Relaxed structures from a DFT study of Si on In's site at the P core of the 30° Shockley partial in InP (F-43m)

They can include metastable forms and reference structures, such as a clean host or a free molecule. Learned potentials proposed many of the starting structures, and made any amorphous part.

The defect in the dipole's cell (In287P288Si, charge +1), relaxed in r2SCAN:
576
Lattice="22.3452 -20.4671 0.9988 21.172 20.4671 -0.9253 0 0 16.707" pbc="T T T"
P 13.011 9.776 -0.402
In 27.553 7.221 -0.255
P 27.519 9.78 -0.257
In 15.437 10.626 -0.271
In 29.914 10.65 -0.341
P 17.869 6.324 -0.22
P 25.145 6.375 -0.194
In 20.295 7.197 -0.188
P 20.274 9.756 -0.204
In 22.69 10.616 -0.201
P 15.469 13.186 -0.247
P 22.698 13.175 -0.162
In 17.892 14.04 -0.17
In 25.104 14.031 -0.198
In 17.976 3.767 -0.138
In 25.225 3.821 -0.134
P 17.968 16.598 -0.076
P 25.138 16.589 -0.114
In 20.391 17.469 -0.055
Si 15.781 0.423 0.029
In 22.95 0.418 0.023
P 13.68 -0.401 0.125
In 27.998 -2.98 0.235
In 13.589 -3.019 0.29
P 30.529 -7.228 0.393
P 32.976 -3.745 0.369
In 11.191 -6.552 0.481
In 32.951 -6.324 0.485
P 11.26 -4.024 0.486
P 8.75 -7.27 0.619
In 6.354 -3.01 0.737
In 35.418 -2.929 0.85
P 6.441 -0.445 0.863
In 4.094 0.467 0.991
P 42.969 -0.44 1.101
In 40.572 0.424 1.168
P 4.417 3.004 1.246
P 35.62 -0.397 1.281
In 6.863 3.837 1.305
P 6.923 6.392 1.422
In 35.927 3.883 1.519
P 10.038 -0.635 1.62
P 35.969 6.436 1.559
In 9.357 7.211 1.619
P 11.894 2.927 1.713
P 33.521 3.124 1.69
P 14.264 6.328 1.748
In 31.147 7.285 1.702
P 31.13 9.834 1.73
In 11.799 10.667 1.667
P 28.762 6.385 1.827
P 16.655 9.772 1.824
In 26.314 10.627 1.838
In 14.315 3.768 1.857
In 28.828 3.824 1.889
P 21.524 6.377 1.907
In 16.674 7.216 1.856
In 23.939 7.225 1.894
P 23.904 9.78 1.884
In 19.075 10.627 1.882
P 19.093 13.185 1.92
P 26.31 13.184 1.875
In 21.507 14.042 1.935
P 31.26 -0.457 1.979
P 16.822 -0.331 1.963
P 19.196 2.984 1.975
P 26.426 2.968 1.959
In 21.615 3.828 1.976
P 21.571 16.601 2.029
In 23.981 17.469 1.999
P 24.166 -0.442 2.112
In 12.286 0.438 2.147
In 19.308 0.444 2.079
In 26.572 0.415 2.073
In 17.073 -2.95 2.247
P 19.533 -17.482 2.299
In 21.938 -16.617 2.251
P 22.005 -14.057 2.337
In 24.42 -13.209 2.343
In 21.997 -6.394 2.341
P 21.928 -3.837 2.267
In 24.345 -2.993 2.271
In 33.506 0.656 2.333
In 17.199 -13.194 2.398
P 17.2 -10.637 2.427
P 24.443 -10.649 2.374
In 19.607 -9.791 2.378
In 26.864 -9.805 2.418
P 19.581 -7.231 2.361
P 26.855 -7.246 2.387
In 14.752 -6.409 2.447
P 14.704 -3.84 2.414
P 29.23 -3.839 2.358
In 31.653 -2.954 2.394
In 29.278 -6.395 2.462
In 9.977 -3.103 2.473
P 31.728 -10.684 2.563
In 12.374 -9.82 2.565
P 12.357 -7.264 2.608
P 34.166 -7.226 2.601
In 7.537 -6.434 2.715
In 36.6 -6.401 2.829
P 7.574 -3.879 2.774
In 7.853 0.434 2.803
P 36.66 -3.843 2.92
In 39.107 -3.009 3.018
P 2.992 -0.438 3.093
P 39.374 -0.46 3.238
In 0.598 0.437 3.158
In 36.981 0.372 3.351
P 8.145 2.932 3.376
P 37.1 2.958 3.572
In 10.594 3.732 3.749
P 10.59 6.309 3.726
In 34.773 7.266 3.664
In 32.38 3.984 3.806
P 32.344 6.514 3.795
In 13.015 7.187 3.824
P 13.015 9.763 3.767
In 29.924 10.654 3.831
In 27.556 7.233 3.917
P 27.523 9.79 3.918
In 15.434 10.631 3.902
P 15.458 13.193 3.929
P 15.539 2.983 3.99
P 30.034 2.965 3.964
In 17.967 3.832 4.047
In 25.22 3.82 4.041
P 17.894 6.38 3.96
P 25.149 6.377 3.979
In 20.315 7.228 3.992
P 20.289 9.783 3.972
In 22.704 10.635 3.976
P 22.718 13.194 4.013
In 17.883 14.04 4.01
In 25.127 14.052 3.977
In 30.119 0.385 4.107
P 22.813 2.97 4.071
P 17.947 16.597 4.113
P 25.197 16.615 4.059
In 20.367 17.465 4.125
P 27.724 -0.453 4.199
P 20.521 -0.43 4.171
In 15.638 0.447 4.189
In 22.938 0.418 4.172
P 23.136 -17.471 4.337
In 25.555 -16.61 4.341
P 18.291 -3.794 4.346
In 20.708 -2.981 4.338
In 18.318 -16.629 4.396
P 25.63 -14.053 4.435
In 20.794 -13.205 4.431
P 23.205 -7.24 4.439
In 18.364 -6.366 4.435
P 25.559 -3.845 4.381
In 27.982 -2.995 4.421
P 13.223 -0.437 4.367
P 18.388 -14.064 4.474
In 28.053 -13.206 4.502
P 20.81 -10.642 4.465
P 28.091 -10.644 4.519
In 16 -9.799 4.525
In 23.225 -9.799 4.459
P 15.973 -7.242 4.518
In 25.626 -6.401 4.464
P 32.991 -3.733 4.544
In 13.469 -2.99 4.485
P 13.601 -10.654 4.62
In 30.519 -9.794 4.631
P 30.533 -7.222 4.57
In 11.111 -6.365 4.672
In 32.955 -6.316 4.66
P 11.057 -3.769 4.688
P 8.731 -7.258 4.795
In 6.439 -2.997 4.903
In 35.459 -2.971 5.021
P 6.753 -0.437 4.99
In 4.301 0.429 5.133
In 33.591 0.65 5.133
P 42.892 -0.442 5.287
In 40.499 0.428 5.37
P 4.451 2.983 5.412
P 35.84 -0.473 5.484
In 6.886 3.82 5.463
P 6.938 6.381 5.583
In 35.953 3.892 5.678
P 35.977 6.443 5.74
In 9.367 7.209 5.786
In 11.802 10.664 5.835
P 11.844 2.889 5.926
P 33.565 3.102 5.863
In 31.138 7.292 5.901
P 31.125 9.837 5.912
In 28.814 3.826 6.031
P 14.236 6.359 5.951
P 28.754 6.387 6
In 16.662 7.223 6.034
P 16.652 9.779 6
In 26.311 10.619 6.016
P 19.194 2.979 6.139
P 26.414 2.967 6.133
In 14.27 3.801 6.052
P 21.53 6.379 6.083
In 23.943 7.222 6.068
P 23.903 9.777 6.06
In 19.075 10.63 6.058
P 19.097 13.187 6.093
P 26.298 13.174 6.058
In 21.511 14.046 6.107
P 16.952 -0.427 6.242
P 31.464 -0.385 6.183
In 21.608 3.827 6.151
P 21.577 16.604 6.193
In 23.986 17.479 6.156
P 24.116 -0.443 6.29
In 19.352 0.431 6.263
In 26.517 0.412 6.267
In 21.924 -16.611 6.43
P 21.908 -3.829 6.444
In 17.092 -2.979 6.447
In 24.326 -2.992 6.45
P 19.516 -17.479 6.476
P 21.999 -14.051 6.516
In 24.413 -13.196 6.521
P 19.566 -7.213 6.533
In 21.985 -6.387 6.519
P 14.707 -3.859 6.535
P 29.255 -3.815 6.533
In 17.206 -13.189 6.575
P 17.201 -10.632 6.611
P 24.444 -10.637 6.551
In 19.604 -9.776 6.553
In 26.867 -9.794 6.599
P 26.863 -7.234 6.565
In 14.752 -6.417 6.606
In 29.29 -6.377 6.639
In 31.682 -2.91 6.571
In 12.098 0.409 6.569
P 31.732 -10.686 6.735
In 12.372 -9.832 6.702
P 12.357 -7.28 6.697
P 34.166 -7.229 6.775
In 7.525 -6.454 6.905
In 9.921 -3.104 6.916
In 36.598 -6.404 7.018
P 7.526 -3.905 6.996
P 36.65 -3.848 7.127
In 39.089 -2.994 7.207
P 3.013 -0.425 7.186
In 7.682 0.449 7.228
In 0.614 0.438 7.276
P 39.316 -0.442 7.461
In 36.922 0.451 7.605
P 8.092 2.966 7.58
P 9.933 -0.63 7.739
P 37.101 3.007 7.762
In 34.759 7.275 7.84
In 10.556 3.75 7.939
P 10.578 6.325 7.909
In 32.364 3.897 7.954
P 32.35 6.452 7.961
In 12.998 7.22 8.016
P 13.011 9.788 7.952
In 29.906 10.637 8.012
P 29.995 2.996 8.13
P 17.898 6.392 8.132
In 27.55 7.215 8.098
P 20.286 9.785 8.149
P 27.512 9.772 8.097
In 15.438 10.634 8.082
P 15.47 13.193 8.107
In 30.163 0.447 8.21
P 15.56 2.976 8.153
P 22.81 2.967 8.249
In 17.971 3.845 8.205
In 25.219 3.818 8.221
P 25.142 6.372 8.16
In 20.319 7.233 8.165
In 22.701 10.63 8.152
P 22.7 13.186 8.192
In 17.894 14.044 8.184
In 25.105 14.035 8.155
P 25.13 16.591 8.239
P 27.761 -0.435 8.344
P 17.969 16.601 8.278
In 20.392 17.471 8.299
P 20.514 -0.428 8.394
In 15.853 0.443 8.385
In 22.926 0.415 8.377
P 23.141 -17.472 8.501
In 25.562 -16.612 8.499
In 20.693 -2.98 8.524
P 13.522 -0.486 8.49
In 18.331 -16.618 8.583
P 25.634 -14.055 8.599
In 20.795 -13.192 8.611
P 20.809 -10.628 8.641
In 23.226 -9.79 8.637
P 23.204 -7.231 8.613
In 18.354 -6.38 8.628
In 25.627 -6.39 8.638
P 18.281 -3.818 8.557
P 25.563 -3.833 8.553
In 13.54 -3.042 8.644
In 27.988 -2.979 8.589
P 18.392 -14.055 8.654
In 28.062 -13.219 8.667
P 28.094 -10.655 8.691
In 15.981 -9.798 8.704
P 15.951 -7.238 8.699
P 30.531 -7.229 8.746
P 32.978 -3.749 8.723
P 13.572 -10.633 8.799
In 30.521 -9.801 8.805
In 11.172 -6.576 8.835
In 32.955 -6.33 8.838
P 11.222 -4.058 8.843
P 8.734 -7.287 8.973
In 6.344 -3.006 9.09
In 35.419 -2.93 9.204
P 6.397 -0.442 9.224
In 4.062 0.471 9.347
P 42.97 -0.438 9.455
In 40.572 0.424 9.522
P 35.622 -0.398 9.634
P 4.409 3.005 9.6
In 6.857 3.837 9.658
P 6.924 6.392 9.776
In 35.927 3.883 9.873
P 35.969 6.437 9.912
P 9.977 -0.64 9.982
P 33.522 3.124 10.044
In 9.36 7.21 9.972
In 11.801 10.663 10.027
P 11.894 2.922 10.069
P 14.249 6.381 10.124
In 31.144 7.28 10.057
P 31.127 9.828 10.084
In 14.299 3.83 10.2
In 28.824 3.82 10.243
P 28.759 6.381 10.182
In 16.673 7.234 10.209
In 23.939 7.223 10.248
P 16.657 9.788 10.182
P 23.904 9.779 10.238
In 19.078 10.636 10.237
In 26.312 10.624 10.192
P 26.304 13.181 10.229
P 31.259 -0.458 10.329
P 19.184 2.978 10.311
P 26.422 2.966 10.313
In 21.599 3.826 10.324
P 21.526 6.378 10.26
P 19.095 13.192 10.276
In 21.509 14.046 10.291
In 26.555 0.412 10.429
P 21.57 16.604 10.384
In 23.98 17.47 10.356
P 24.143 -0.439 10.475
In 12.24 0.413 10.487
In 19.334 0.432 10.494
In 21.937 -16.614 10.603
P 21.911 -3.827 10.622
In 24.331 -2.989 10.627
P 16.929 -0.418 10.575
P 19.532 -17.482 10.652
P 22.004 -14.054 10.687
In 24.42 -13.207 10.694
P 24.443 -10.647 10.724
In 19.602 -9.776 10.735
P 19.567 -7.212 10.723
P 26.853 -7.245 10.737
In 21.986 -6.385 10.696
P 29.228 -3.839 10.708
In 17.091 -2.973 10.655
In 31.652 -2.955 10.746
In 33.506 0.655 10.683
In 17.199 -13.192 10.752
P 17.199 -10.635 10.781
In 26.864 -9.804 10.769
In 14.746 -6.413 10.798
In 29.277 -6.395 10.813
P 14.705 -3.853 10.755
In 9.957 -3.108 10.822
P 31.73 -10.685 10.918
In 12.372 -9.829 10.919
P 12.353 -7.276 10.959
P 34.168 -7.228 10.959
In 7.53 -6.44 11.068
P 7.558 -3.887 11.127
In 36.601 -6.402 11.185
In 7.826 0.429 11.154
P 36.662 -3.843 11.275
In 39.109 -3.009 11.373
P 2.984 -0.437 11.458
In 0.592 0.438 11.517
P 39.375 -0.46 11.593
In 36.982 0.372 11.705
P 8.135 2.929 11.73
P 37.1 2.957 11.925
In 34.773 7.265 12.018
In 10.584 3.733 12.085
P 10.587 6.31 12.086
P 32.344 6.513 12.149
P 13.013 9.764 12.139
In 32.38 3.983 12.159
In 13.011 7.188 12.206
In 29.923 10.651 12.184
P 15.536 2.972 12.329
P 30.034 2.964 12.317
P 17.891 6.378 12.309
P 25.147 6.375 12.335
In 20.313 7.226 12.342
In 27.554 7.232 12.272
P 20.288 9.781 12.326
P 27.521 9.789 12.273
In 15.434 10.63 12.263
In 22.703 10.634 12.33
P 15.458 13.193 12.287
In 25.127 14.051 12.332
P 22.809 2.968 12.42
In 17.962 3.828 12.378
In 25.216 3.819 12.393
P 22.718 13.193 12.368
In 17.883 14.04 12.367
P 25.197 16.614 12.415
P 27.725 -0.454 12.548
In 30.119 0.384 12.457
P 17.948 16.597 12.469
In 20.368 17.465 12.482
P 20.521 -0.431 12.598
In 15.633 0.441 12.633
In 22.938 0.417 12.559
P 23.133 -17.47 12.69
In 25.551 -16.609 12.695
P 25.559 -3.846 12.73
In 20.709 -2.982 12.709
P 13.216 -0.447 12.716
In 18.319 -16.629 12.75
P 18.388 -14.064 12.827
P 25.628 -14.052 12.788
In 20.794 -13.205 12.783
P 20.809 -10.642 12.815
In 23.225 -9.799 12.81
P 23.204 -7.24 12.788
In 18.362 -6.363 12.818
In 25.626 -6.402 12.815
P 18.289 -3.79 12.765
In 13.467 -3.001 12.814
In 27.982 -2.995 12.772
In 28.051 -13.205 12.854
P 28.09 -10.644 12.87
In 16 -9.8 12.88
P 15.971 -7.243 12.872
P 30.533 -7.222 12.922
P 32.991 -3.733 12.896
P 13.601 -10.656 12.976
In 30.518 -9.794 12.984
In 11.11 -6.371 13.018
In 32.955 -6.316 13.014
P 11.056 -3.777 13.03
P 8.73 -7.26 13.148
In 6.439 -2.999 13.26
In 35.459 -2.972 13.374
P 6.757 -0.44 13.353
In 4.305 0.428 13.493
In 33.592 0.649 13.483
P 42.891 -0.442 13.648
In 40.498 0.428 13.727
P 35.84 -0.473 13.837
P 4.449 2.983 13.766
In 6.883 3.821 13.814
P 6.933 6.382 13.938
In 35.953 3.892 14.031
P 35.977 6.442 14.095
In 9.36 7.211 14.14
P 33.565 3.101 14.216
In 11.798 10.668 14.197
P 11.837 2.891 14.278
P 14.246 6.308 14.328
In 31.139 7.294 14.255
P 31.126 9.84 14.266
In 14.275 3.737 14.396
In 28.816 3.828 14.384
P 21.523 6.373 14.436
P 28.756 6.389 14.354
In 16.661 7.202 14.389
In 23.939 7.22 14.423
P 16.65 9.761 14.358
P 23.902 9.775 14.414
In 19.071 10.62 14.413
In 26.311 10.62 14.37
P 19.096 13.178 14.448
P 26.303 13.176 14.412
P 31.465 -0.385 14.533
P 19.191 2.978 14.48
P 26.416 2.968 14.485
In 21.612 3.823 14.501
In 21.51 14.042 14.462
P 21.579 16.601 14.548
In 23.988 17.477 14.512
In 26.535 0.414 14.623
P 24.14 -0.448 14.653
In 19.322 0.443 14.677
P 19.515 -17.48 14.83
In 21.923 -16.613 14.784
P 21.924 -3.84 14.8
In 24.34 -2.997 14.806
P 21.999 -14.053 14.866
In 17.206 -13.191 14.929
In 24.413 -13.198 14.873
P 24.444 -10.64 14.902
In 19.608 -9.789 14.909
P 19.577 -7.228 14.895
P 26.865 -7.235 14.915
In 21.994 -6.397 14.875
P 14.701 -3.857 14.879
P 29.257 -3.816 14.883
In 17.073 -2.962 14.857
In 31.682 -2.909 14.923
P 16.839 -0.352 14.85
In 12.14 0.423 14.902
P 17.201 -10.633 14.965
In 26.867 -9.796 14.95
P 12.357 -7.276 15.048
In 14.754 -6.422 14.958
In 29.29 -6.378 14.99
P 31.729 -10.685 15.09
In 12.373 -9.829 15.056
P 34.163 -7.225 15.132
In 7.531 -6.45 15.258
In 9.942 -3.105 15.258
In 36.597 -6.404 15.374
P 7.542 -3.9 15.35
P 36.648 -3.848 15.482
P 3.022 -0.428 15.547
In 39.087 -2.995 15.562
In 0.621 0.437 15.635
In 7.729 0.45 15.573
P 39.314 -0.442 15.816
P 8.098 2.97 15.931
In 36.92 0.451 15.959
P 10.002 -0.626 16.087
P 37.101 3.007 16.116
In 34.76 7.277 16.194
In 10.555 3.758 16.29
In 32.366 3.899 16.307
P 10.576 6.329 16.262
P 32.352 6.455 16.315
In 13.001 7.206 16.371
P 15.581 2.72 16.536
P 29.998 2.998 16.483
In 30.174 0.45 16.564
P 22.814 2.968 16.601
P 20.541 -0.44 16.746
P 27.777 -0.436 16.697
P 23.143 -17.473 16.856
In 18.331 -16.619 16.937
In 25.564 -16.613 16.854
P 18.303 -3.832 16.913
P 25.575 -3.838 16.907
In 20.716 -2.993 16.879
P 18.393 -14.057 17.007
P 25.632 -14.056 16.954
In 20.798 -13.202 16.964
In 28.058 -13.218 17.022
P 28.091 -10.654 17.045
P 20.815 -10.64 16.994
In 23.23 -9.798 16.99
P 23.214 -7.239 16.966
In 18.361 -6.399 16.984
In 25.634 -6.395 16.992
In 15.983 -9.799 17.058
P 15.953 -7.236 17.053
P 13.573 -10.629 17.153
In 30.516 -9.8 17.159
